Relaxed structures from a DFT study of the etch step CHF3(g) → CF2 (near the surface, with no covalent bond to it) + F (on 1 Sn) + H (on 1 O) (CHF3 breaking its C-F bond) on bare rutile SnO2(110)

They can include metastable forms, forms that only their symmetry keeps from distorting, and reference structures, such as a clean host or a free molecule. Many lattices were held, and may come from another functional. Learned potentials proposed many of the starting structures, and made any amorphous part.

A slab (1 C, 3 F, 1 H, 96 O and 48 Sn atoms), relaxed in r2SCAN+rVV10 with the first 72 atoms held:
149
Lattice="11.7086 0 0 4.0184 10.9974 0 0 0 27.5" pbc="T T F"
O 7.163 0.916 6
O 9.784 2.749 6
O 12.405 4.582 6
O 3.318 6.415 6
O 5.939 8.248 6
O 8.56 10.081 6
Sn 5.852 0 7.164
Sn 8.473 1.833 7.164
Sn 11.095 3.666 7.164
Sn 13.716 5.498 7.164
Sn 4.628 7.331 7.164
Sn 7.25 9.164 7.164
O 9.682 0.104 7.285
O 4.644 1.728 7.286
O 12.303 1.937 7.285
O 7.265 3.561 7.286
O 3.216 3.77 7.285
O 9.886 5.394 7.286
O 5.837 5.603 7.285
O 12.507 7.226 7.286
O 8.458 7.436 7.285
O 3.42 9.059 7.286
O 11.079 9.269 7.285
O 6.041 10.892 7.286
Sn 11.706 0 7.57
Sn 2.619 1.833 7.57
Sn 5.24 3.666 7.57
Sn 7.861 5.498 7.57
Sn 10.482 7.331 7.57
Sn 13.104 9.164 7.57
O 7.163 0.916 8.616
O 9.784 2.749 8.616
O 12.405 4.582 8.616
O 3.318 6.415 8.616
O 5.939 8.248 8.616
O 8.56 10.08 8.616
O 11.706 0 9.556
O 2.619 1.833 9.556
O 5.24 3.666 9.556
O 7.861 5.499 9.556
O 10.482 7.332 9.556
O 13.103 9.165 9.556
Sn 7.163 0.916 10.634
Sn 9.784 2.749 10.634
Sn 12.405 4.582 10.634
Sn 3.317 6.415 10.634
Sn 5.939 8.248 10.634
Sn 8.56 10.081 10.634
O 9.226 0.756 10.745
O 5.099 1.077 10.744
O 11.847 2.589 10.745
O 7.72 2.91 10.744
O 2.76 4.421 10.745
O 10.341 4.743 10.744
O 5.381 6.254 10.745
O 12.962 6.576 10.744
O 8.002 8.087 10.745
O 3.875 8.409 10.744
O 10.623 9.92 10.745
O 6.496 10.242 10.744
Sn 1.308 0.916 10.898
Sn 3.929 2.749 10.898
Sn 6.551 4.582 10.898
Sn 9.172 6.415 10.898
Sn 11.793 8.248 10.898
Sn 14.414 10.081 10.898
O 11.706 0 12.166
O 2.619 1.833 12.166
O 5.24 3.666 12.166
O 7.861 5.498 12.166
O 10.482 7.331 12.166
O 13.104 9.164 12.166
O 7.169 0.926 12.724
O 9.782 2.752 12.73
O 12.394 4.579 12.723
O 3.314 6.421 12.719
O 5.935 8.254 12.721
O 8.556 10.086 12.719
Sn 5.853 0.006 13.984
Sn 8.476 1.842 14.012
Sn 11.085 3.666 14.013
Sn 13.71 5.501 13.983
Sn 4.625 7.335 13.991
Sn 7.247 9.169 13.991
O 9.642 0.163 14.149
O 4.682 1.676 14.146
O 3.174 3.831 14.137
O 5.793 5.664 14.14
O 12.543 7.174 14.147
O 8.416 7.498 14.14
O 11.037 9.329 14.137
O 6.078 10.84 14.15
Sn 11.704 0.004 14.25
O 12.262 1.995 14.15
O 7.301 3.511 14.156
O 9.921 5.343 14.157
O 3.456 9.007 14.15
Sn 2.618 1.838 14.25
Sn 5.237 3.671 14.257
Sn 7.857 5.505 14.257
Sn 10.479 7.337 14.257
Sn 13.099 9.168 14.25
O 7.158 0.911 15.334
O 12.412 4.587 15.332
O 3.315 6.417 15.333
O 5.938 8.25 15.335
O 8.56 10.085 15.334
O 9.784 2.748 15.37
O 11.707 -0.001 16.276
O 2.622 1.842 16.274
O 5.222 3.683 16.282
O 7.842 5.527 16.281
O 10.474 7.357 16.282
O 13.095 9.169 16.275
Sn 7.155 0.926 17.319
Sn 12.401 4.594 17.317
Sn 3.312 6.425 17.32
Sn 5.938 8.252 17.32
Sn 8.555 10.091 17.32
Sn 9.774 2.768 17.387
O 9.177 0.814 17.618
O 5.128 1.031 17.614
O 11.814 2.656 17.605
O 7.736 2.863 17.578
O 2.715 4.488 17.621
O 10.383 4.714 17.572
O 5.334 6.32 17.626
O 12.998 6.534 17.612
O 7.959 8.155 17.627
O 3.911 8.368 17.609
O 10.579 9.987 17.623
O 6.524 10.195 17.609
Sn 1.308 0.931 17.704
Sn 3.923 2.76 17.743
Sn 6.544 4.589 17.736
Sn 9.17 6.424 17.736
Sn 11.787 8.259 17.744
Sn 14.404 10.087 17.705
O 11.689 0.029 18.894
O 2.605 1.835 18.904
O 5.233 3.677 18.913
O 7.865 5.496 18.904
O 10.478 7.34 18.913
O 13.11 9.177 18.905
F 9.769 2.856 19.726
H 10.846 1.181 20.225
C 10.266 1.966 20.729
F 9.195 1.52 21.358
F 10.979 2.727 21.537

A slab (1 C, 3 F, 1 H, 96 O and 48 Sn atoms), relaxed in r2SCAN+rVV10 with the first 72 atoms held:
149
Lattice="11.7086 0 0 4.0184 10.9974 0 0 0 27.5" pbc="T T F"
O 7.163 0.916 6
O 9.784 2.749 6
O 12.405 4.582 6
O 3.318 6.415 6
O 5.939 8.248 6
O 8.56 10.081 6
Sn 5.852 0 7.164
Sn 8.473 1.833 7.164
Sn 11.095 3.666 7.164
Sn 13.716 5.498 7.164
Sn 4.628 7.331 7.164
Sn 7.25 9.164 7.164
O 9.682 0.104 7.285
O 4.644 1.728 7.286
O 12.303 1.937 7.285
O 7.265 3.561 7.286
O 3.216 3.77 7.285
O 9.886 5.394 7.286
O 5.837 5.603 7.285
O 12.507 7.226 7.286
O 8.458 7.436 7.285
O 3.42 9.059 7.286
O 11.079 9.269 7.285
O 6.041 10.892 7.286
Sn 11.706 0 7.57
Sn 2.619 1.833 7.57
Sn 5.24 3.666 7.57
Sn 7.861 5.498 7.57
Sn 10.482 7.331 7.57
Sn 13.104 9.164 7.57
O 7.163 0.916 8.616
O 9.784 2.749 8.616
O 12.405 4.582 8.616
O 3.318 6.415 8.616
O 5.939 8.248 8.616
O 8.56 10.08 8.616
O 11.706 0 9.556
O 2.619 1.833 9.556
O 5.24 3.666 9.556
O 7.861 5.499 9.556
O 10.482 7.332 9.556
O 13.103 9.165 9.556
Sn 7.163 0.916 10.634
Sn 9.784 2.749 10.634
Sn 12.405 4.582 10.634
Sn 3.317 6.415 10.634
Sn 5.939 8.248 10.634
Sn 8.56 10.081 10.634
O 9.226 0.756 10.745
O 5.099 1.077 10.744
O 11.847 2.589 10.745
O 7.72 2.91 10.744
O 2.76 4.421 10.745
O 10.341 4.743 10.744
O 5.381 6.254 10.745
O 12.962 6.576 10.744
O 8.002 8.087 10.745
O 3.875 8.409 10.744
O 10.623 9.92 10.745
O 6.496 10.242 10.744
Sn 1.308 0.916 10.898
Sn 3.929 2.749 10.898
Sn 6.551 4.582 10.898
Sn 9.172 6.415 10.898
Sn 11.793 8.248 10.898
Sn 14.414 10.081 10.898
O 11.706 0 12.166
O 2.619 1.833 12.166
O 5.24 3.666 12.166
O 7.861 5.498 12.166
O 10.482 7.331 12.166
O 13.104 9.164 12.166
O 7.189 0.925 12.725
O 9.789 2.743 12.745
O 12.388 4.561 12.725
O 3.314 6.425 12.717
O 5.933 8.256 12.722
O 8.551 10.088 12.716
Sn 5.857 0.006 13.97
Sn 8.487 1.846 14.047
Sn 11.077 3.658 14.047
Sn 13.708 5.496 13.97
Sn 4.626 7.331 13.991
Sn 7.25 9.166 13.991
O 4.685 1.676 14.128
O 3.178 3.83 14.13
O 5.793 5.663 14.137
O 12.541 7.17 14.128
O 8.417 7.497 14.137
O 11.036 9.325 14.129
O 9.651 0.154 14.179
Sn 2.626 1.839 14.235
O 12.267 1.984 14.179
O 7.299 3.512 14.157
O 9.92 5.345 14.157
O 3.459 9.008 14.16
Sn 13.095 9.16 14.234
O 6.076 10.838 14.16
Sn 11.707 0 14.252
Sn 5.24 3.669 14.257
Sn 7.859 5.502 14.259
Sn 10.48 7.333 14.257
O 7.142 0.902 15.324
O 12.426 4.597 15.324
O 3.311 6.42 15.331
O 5.937 8.25 15.335
O 8.557 10.089 15.33
O 9.781 2.753 15.417
O 2.672 1.832 16.253
O 5.214 3.689 16.282
O 7.831 5.542 16.28
O 10.47 7.365 16.282
O 13.086 9.114 16.253
O 4.042 10.961 16.309
Sn 7.157 0.916 17.308
Sn 12.408 4.588 17.308
Sn 3.312 6.425 17.317
Sn 5.944 8.242 17.317
Sn 8.553 10.09 17.317
O 9.177 0.767 17.509
O 11.855 2.64 17.508
O 7.708 2.844 17.529
Sn 9.772 2.767 17.5
O 10.409 4.733 17.528
Sn 1.347 0.964 17.63
O 5.126 1.024 17.624
O 2.722 4.483 17.617
O 5.329 6.32 17.632
O 13.004 6.532 17.624
O 7.96 8.16 17.632
O 3.913 8.382 17.616
O 10.579 9.978 17.617
Sn 14.357 10.061 17.628
O 6.508 10.197 17.617
Sn 6.553 4.575 17.733
Sn 9.178 6.411 17.732
Sn 3.939 2.765 17.75
Sn 11.775 8.245 17.75
O 11.703 0.003 18.886
O 2.603 1.825 18.893
O 5.234 3.687 18.922
O 7.863 5.497 18.897
O 10.465 7.344 18.922
O 13.117 9.177 18.892
F 9.825 2.695 19.472
H 11.351 0.496 19.729
C 10.712 1.374 21.006
F 9.575 1.173 21.584
F 11.282 2.363 21.613

A slab (1 C, 3 F, 1 H, 96 O and 48 Sn atoms), relaxed in r2SCAN+rVV10 with the first 72 atoms held:
149
Lattice="11.7086 0 0 4.0184 10.9974 0 0 0 27.5" pbc="T T F"
O 7.163 0.916 6
O 9.784 2.749 6
O 12.405 4.582 6
O 3.318 6.415 6
O 5.939 8.248 6
O 8.56 10.081 6
Sn 5.852 0 7.164
Sn 8.473 1.833 7.164
Sn 11.095 3.666 7.164
Sn 13.716 5.498 7.164
Sn 4.628 7.331 7.164
Sn 7.25 9.164 7.164
O 9.682 0.104 7.285
O 4.644 1.728 7.286
O 12.303 1.937 7.285
O 7.265 3.561 7.286
O 3.216 3.77 7.285
O 9.886 5.394 7.286
O 5.837 5.603 7.285
O 12.507 7.226 7.286
O 8.458 7.436 7.285
O 3.42 9.059 7.286
O 11.079 9.269 7.285
O 6.041 10.892 7.286
Sn 11.706 0 7.57
Sn 2.619 1.833 7.57
Sn 5.24 3.666 7.57
Sn 7.861 5.498 7.57
Sn 10.482 7.331 7.57
Sn 13.104 9.164 7.57
O 7.163 0.916 8.616
O 9.784 2.749 8.616
O 12.405 4.582 8.616
O 3.318 6.415 8.616
O 5.939 8.248 8.616
O 8.56 10.08 8.616
O 11.706 0 9.556
O 2.619 1.833 9.556
O 5.24 3.666 9.556
O 7.861 5.499 9.556
O 10.482 7.332 9.556
O 13.103 9.165 9.556
Sn 7.163 0.916 10.634
Sn 9.784 2.749 10.634
Sn 12.405 4.582 10.634
Sn 3.317 6.415 10.634
Sn 5.939 8.248 10.634
Sn 8.56 10.081 10.634
O 9.226 0.756 10.745
O 5.099 1.077 10.744
O 11.847 2.589 10.745
O 7.72 2.91 10.744
O 2.76 4.421 10.745
O 10.341 4.743 10.744
O 5.381 6.254 10.745
O 12.962 6.576 10.744
O 8.002 8.087 10.745
O 3.875 8.409 10.744
O 10.623 9.92 10.745
O 6.496 10.242 10.744
Sn 1.308 0.916 10.898
Sn 3.929 2.749 10.898
Sn 6.551 4.582 10.898
Sn 9.172 6.415 10.898
Sn 11.793 8.248 10.898
Sn 14.414 10.081 10.898
O 11.706 0 12.166
O 2.619 1.833 12.166
O 5.24 3.666 12.166
O 7.861 5.498 12.166
O 10.482 7.331 12.166
O 13.104 9.164 12.166
O 7.166 0.925 12.723
O 9.783 2.756 12.728
O 12.395 4.583 12.725
O 3.313 6.418 12.721
O 5.937 8.251 12.721
O 8.558 10.084 12.72
Sn 5.853 0.004 13.986
Sn 8.477 1.838 14.005
Sn 11.09 3.666 14.014
Sn 13.712 5.499 13.991
Sn 4.625 7.334 13.99
Sn 7.247 9.168 13.991
O 9.642 0.161 14.145
O 4.683 1.675 14.149
O 12.264 1.994 14.148
O 3.176 3.828 14.14
O 5.794 5.662 14.136
O 8.417 7.496 14.141
O 3.457 9.005 14.149
O 11.04 9.329 14.135
O 6.079 10.838 14.148
O 7.302 3.509 14.156
O 9.921 5.343 14.162
Sn 7.856 5.503 14.248
O 12.546 7.174 14.151
Sn 10.482 7.338 14.247
Sn 11.704 0.003 14.258
Sn 2.618 1.835 14.256
Sn 5.238 3.669 14.257
Sn 13.102 9.168 14.259
O 7.162 0.908 15.336
O 12.416 4.587 15.339
O 3.322 6.413 15.338
O 5.939 8.247 15.336
O 8.562 10.081 15.335
O 9.782 2.741 15.357
O 2.627 1.834 16.281
O 5.229 3.685 16.283
O 7.83 5.53 16.273
O 10.475 7.369 16.27
O 13.095 9.173 16.287
O 4.017 10.991 16.283
Sn 7.164 0.916 17.322
Sn 12.404 4.588 17.331
Sn 3.322 6.415 17.325
Sn 5.933 8.259 17.322
Sn 8.557 10.091 17.321
Sn 9.784 2.752 17.365
O 10.374 4.707 17.525
O 9.18 0.811 17.629
O 5.139 1.029 17.61
O 11.818 2.65 17.574
O 7.747 2.858 17.583
O 2.722 4.483 17.63
O 5.351 6.318 17.642
O 13.003 6.527 17.609
O 7.959 8.149 17.625
O 3.909 8.356 17.614
O 10.578 9.975 17.638
O 6.533 10.194 17.615
Sn 1.305 0.928 17.733
Sn 3.931 2.756 17.74
Sn 6.555 4.583 17.738
Sn 9.17 6.429 17.674
Sn 11.793 8.249 17.748
Sn 14.41 10.087 17.742
O 11.705 0.011 18.908
O 2.622 1.835 18.909
O 5.247 3.67 18.914
O 7.921 5.463 18.897
O 10.485 7.288 18.898
O 13.105 9.162 18.918
F 9.896 2.953 19.782
F 11.607 4.296 20.1
H 9.673 4.929 20.196
C 10.327 4.097 20.467
F 10.299 3.792 21.743

A slab (1 C, 3 F, 1 H, 96 O and 48 Sn atoms), relaxed in r2SCAN+rVV10 with the first 72 atoms held:
149
Lattice="11.7086 0 0 4.0184 10.9974 0 0 0 27.5" pbc="T T F"
O 7.163 0.916 6
O 9.784 2.749 6
O 12.405 4.582 6
O 3.318 6.415 6
O 5.939 8.248 6
O 8.56 10.081 6
Sn 5.852 0 7.164
Sn 8.473 1.833 7.164
Sn 11.095 3.666 7.164
Sn 13.716 5.498 7.164
Sn 4.628 7.331 7.164
Sn 7.25 9.164 7.164
O 9.682 0.104 7.285
O 4.644 1.728 7.286
O 12.303 1.937 7.285
O 7.265 3.561 7.286
O 3.216 3.77 7.285
O 9.886 5.394 7.286
O 5.837 5.603 7.285
O 12.507 7.226 7.286
O 8.458 7.436 7.285
O 3.42 9.059 7.286
O 11.079 9.269 7.285
O 6.041 10.892 7.286
Sn 11.706 0 7.57
Sn 2.619 1.833 7.57
Sn 5.24 3.666 7.57
Sn 7.861 5.498 7.57
Sn 10.482 7.331 7.57
Sn 13.104 9.164 7.57
O 7.163 0.916 8.616
O 9.784 2.749 8.616
O 12.405 4.582 8.616
O 3.318 6.415 8.616
O 5.939 8.248 8.616
O 8.56 10.08 8.616
O 11.706 0 9.556
O 2.619 1.833 9.556
O 5.24 3.666 9.556
O 7.861 5.499 9.556
O 10.482 7.332 9.556
O 13.103 9.165 9.556
Sn 7.163 0.916 10.634
Sn 9.784 2.749 10.634
Sn 12.405 4.582 10.634
Sn 3.317 6.415 10.634
Sn 5.939 8.248 10.634
Sn 8.56 10.081 10.634
O 9.226 0.756 10.745
O 5.099 1.077 10.744
O 11.847 2.589 10.745
O 7.72 2.91 10.744
O 2.76 4.421 10.745
O 10.341 4.743 10.744
O 5.381 6.254 10.745
O 12.962 6.576 10.744
O 8.002 8.087 10.745
O 3.875 8.409 10.744
O 10.623 9.92 10.745
O 6.496 10.242 10.744
Sn 1.308 0.916 10.898
Sn 3.929 2.749 10.898
Sn 6.551 4.582 10.898
Sn 9.172 6.415 10.898
Sn 11.793 8.248 10.898
Sn 14.414 10.081 10.898
O 11.706 0 12.166
O 2.619 1.833 12.166
O 5.24 3.666 12.166
O 7.861 5.498 12.166
O 10.482 7.331 12.166
O 13.104 9.164 12.166
O 7.171 0.92 12.723
O 9.788 2.749 12.729
O 12.4 4.575 12.724
O 3.318 6.413 12.721
O 5.939 8.248 12.721
O 8.56 10.081 12.72
Sn 5.855 0.003 13.985
Sn 8.479 1.838 14.007
Sn 11.091 3.664 14.014
Sn 13.713 5.498 13.989
Sn 4.628 7.331 13.991
Sn 7.25 9.165 13.991
O 4.685 1.674 14.136
O 7.303 3.508 14.147
O 3.178 3.828 14.148
O 9.924 5.341 14.15
O 5.796 5.66 14.148
O 12.546 7.173 14.141
O 8.418 7.494 14.147
O 3.459 9.003 14.138
O 11.041 9.328 14.147
O 6.081 10.837 14.143
O 9.644 0.16 14.154
Sn 2.623 1.834 14.247
O 12.266 1.991 14.16
Sn 4.017 10.995 14.248
Sn 5.241 3.666 14.259
Sn 7.861 5.499 14.258
Sn 10.483 7.333 14.257
Sn 13.104 9.164 14.257
O 7.153 0.922 15.335
O 12.412 4.594 15.338
O 3.315 6.423 15.338
O 5.937 8.251 15.336
O 8.56 10.086 15.334
O 9.775 2.754 15.36
O 2.648 1.82 16.27
O 5.242 3.66 16.287
O 7.854 5.508 16.283
O 10.484 7.344 16.281
O 13.116 9.153 16.283
O 4.032 10.965 16.273
Sn 7.159 0.924 17.321
Sn 12.408 4.586 17.33
Sn 3.316 6.426 17.325
Sn 5.944 8.245 17.322
Sn 8.565 10.081 17.321
Sn 9.783 2.756 17.37
O 11.823 2.639 17.535
O 9.183 0.805 17.582
O 5.132 1.022 17.636
O 7.753 2.854 17.627
O 2.726 4.483 17.611
O 10.387 4.701 17.58
O 5.341 6.311 17.614
O 13.004 6.526 17.629
O 7.967 8.145 17.615
O 3.922 8.365 17.64
O 10.59 9.981 17.61
O 6.537 10.186 17.624
Sn 1.318 0.917 17.676
Sn 3.928 2.755 17.749
Sn 6.552 4.583 17.742
Sn 9.179 6.416 17.735
Sn 11.797 8.254 17.741
Sn 14.413 10.091 17.736
O 11.691 0.072 18.897
O 2.578 1.854 18.899
O 5.238 3.673 18.919
O 7.868 5.5 18.909
O 10.479 7.346 18.908
O 13.108 9.177 18.913
F 9.981 2.771 19.774
H 11.749 1.857 20.184
F 11.832 3.893 20.156
C 11.197 2.753 20.478
F 10.88 2.786 21.751

A slab (1 C, 3 F, 1 H, 96 O and 48 Sn atoms), relaxed in r2SCAN+rVV10 with the first 72 atoms held:
149
Lattice="11.7086 0 0 4.0184 10.9974 0 0 0 27.5" pbc="T T F"
O 7.163 0.916 6
O 9.784 2.749 6
O 12.405 4.582 6
O 3.318 6.415 6
O 5.939 8.248 6
O 8.56 10.081 6
Sn 5.852 0 7.164
Sn 8.473 1.833 7.164
Sn 11.095 3.666 7.164
Sn 13.716 5.498 7.164
Sn 4.628 7.331 7.164
Sn 7.25 9.164 7.164
O 9.682 0.104 7.285
O 4.644 1.728 7.286
O 12.303 1.937 7.285
O 7.265 3.561 7.286
O 3.216 3.77 7.285
O 9.886 5.394 7.286
O 5.837 5.603 7.285
O 12.507 7.226 7.286
O 8.458 7.436 7.285
O 3.42 9.059 7.286
O 11.079 9.269 7.285
O 6.041 10.892 7.286
Sn 11.706 0 7.57
Sn 2.619 1.833 7.57
Sn 5.24 3.666 7.57
Sn 7.861 5.498 7.57
Sn 10.482 7.331 7.57
Sn 13.104 9.164 7.57
O 7.163 0.916 8.616
O 9.784 2.749 8.616
O 12.405 4.582 8.616
O 3.318 6.415 8.616
O 5.939 8.248 8.616
O 8.56 10.08 8.616
O 11.706 0 9.556
O 2.619 1.833 9.556
O 5.24 3.666 9.556
O 7.861 5.499 9.556
O 10.482 7.332 9.556
O 13.103 9.165 9.556
Sn 7.163 0.916 10.634
Sn 9.784 2.749 10.634
Sn 12.405 4.582 10.634
Sn 3.317 6.415 10.634
Sn 5.939 8.248 10.634
Sn 8.56 10.081 10.634
O 9.226 0.756 10.745
O 5.099 1.077 10.744
O 11.847 2.589 10.745
O 7.72 2.91 10.744
O 2.76 4.421 10.745
O 10.341 4.743 10.744
O 5.381 6.254 10.745
O 12.962 6.576 10.744
O 8.002 8.087 10.745
O 3.875 8.409 10.744
O 10.623 9.92 10.745
O 6.496 10.242 10.744
Sn 1.308 0.916 10.898
Sn 3.929 2.749 10.898
Sn 6.551 4.582 10.898
Sn 9.172 6.415 10.898
Sn 11.793 8.248 10.898
Sn 14.414 10.081 10.898
O 11.706 0 12.166
O 2.619 1.833 12.166
O 5.24 3.666 12.166
O 7.861 5.498 12.166
O 10.482 7.331 12.166
O 13.104 9.164 12.166
O 7.168 0.926 12.722
O 9.784 2.756 12.728
O 12.396 4.583 12.724
O 3.315 6.418 12.721
O 5.938 8.25 12.721
O 8.559 10.083 12.72
Sn 5.855 0.004 13.985
Sn 8.479 1.839 14.006
Sn 11.091 3.666 14.013
Sn 13.714 5.499 13.989
Sn 4.626 7.334 13.991
Sn 7.249 9.168 13.991
O 9.644 0.161 14.147
O 4.685 1.675 14.148
O 12.266 1.994 14.149
O 3.177 3.828 14.141
O 5.796 5.662 14.138
O 12.547 7.174 14.149
O 8.419 7.496 14.142
O 3.459 9.005 14.149
O 11.041 9.329 14.136
O 6.081 10.838 14.147
O 7.303 3.51 14.156
O 9.922 5.343 14.161
Sn 7.858 5.503 14.25
Sn 10.484 7.337 14.248
Sn 11.706 0.003 14.258
Sn 2.62 1.835 14.256
Sn 5.239 3.669 14.257
Sn 13.104 9.168 14.259
O 7.163 0.909 15.334
O 12.416 4.588 15.338
O 3.323 6.413 15.338
O 5.941 8.248 15.336
O 8.564 10.081 15.334
O 9.785 2.743 15.358
O 2.63 1.834 16.281
O 5.232 3.684 16.283
O 7.837 5.529 16.276
O 10.48 7.364 16.272
O 13.1 9.171 16.286
O 4.021 10.992 16.282
Sn 7.167 0.915 17.319
Sn 12.408 4.587 17.329
Sn 3.327 6.414 17.324
Sn 5.938 8.258 17.322
Sn 8.561 10.088 17.32
Sn 9.788 2.75 17.368
O 10.38 4.705 17.543
O 9.184 0.81 17.624
O 5.143 1.027 17.61
O 11.822 2.65 17.579
O 7.75 2.857 17.577
O 2.727 4.482 17.629
O 5.356 6.317 17.64
O 13.007 6.526 17.612
O 7.963 8.147 17.625
O 3.914 8.355 17.616
O 10.583 9.974 17.633
O 6.538 10.193 17.615
Sn 1.311 0.927 17.734
Sn 3.936 2.755 17.741
Sn 6.559 4.582 17.738
Sn 9.176 6.427 17.682
Sn 11.798 8.249 17.749
Sn 14.415 10.087 17.741
O 11.71 0.009 18.908
O 2.627 1.834 18.91
O 5.253 3.668 18.914
O 7.923 5.461 18.901
O 10.487 7.297 18.901
O 13.108 9.167 18.919
F 9.842 2.885 19.772
F 11.514 4.25 20.184
H 9.566 4.838 20.252
C 10.235 4.014 20.512
F 10.178 3.655 21.774
